Relaxed crystal structures

TmFe5B2 (Immm), relaxed in r2SCAN:
{"group": "Immm", "cell": {"a": 3.255, "b": 6.576, "c": 8.613}, "sites": [["Tm", "2a", 0, 0, 0], ["Fe", "2d", 0.5, 0, 0.5], ["Fe", "8l", 0, 0.1853, 0.3396], ["B", "4j", 0.5, 0, 0.2476]]}

FeRh4Ga3 (P4/mmm), relaxed in r2SCAN:
{"group": "P4/mmm", "cell": {"a": 4.243, "c": 5.981}, "sites": [["Fe", "1a", 0, 0, 0], ["Rh", "4i", 0, 0.5, 0.2508], ["Ga", "1b", 0, 0, 0.5], ["Ga", "1c", 0.5, 0.5, 0], ["Ga", "1d", 0.5, 0.5, 0.5]]}

Ti3Mn2Rh (P4/mmm), relaxed in r2SCAN:
{"group": "P4/mmm", "cell": {"a": 3.007, "c": 9.071}, "sites": [["Ti", "1a", 0, 0, 0], ["Ti", "2g", 0, 0, 0.3214], ["Mn", "2h", 0.5, 0.5, 0.1661], ["Rh", "1d", 0.5, 0.5, 0.5]]}

Mn2Pd5Zn (Pbam), relaxed in r2SCAN:
{"group": "Pbam", "cell": {"a": 5.422, "b": 10.701, "c": 4.038}, "sites": [["Mn", "4g", 0.1945, 0.1356, 0], ["Pd", "2b", 0, 0, 0.5], ["Pd", "4g", 0.1984, 0.3883, 0], ["Pd", "4h", 0.0629, 0.743, 0.5], ["Zn", "2d", 0, 0.5, 0.5]]}
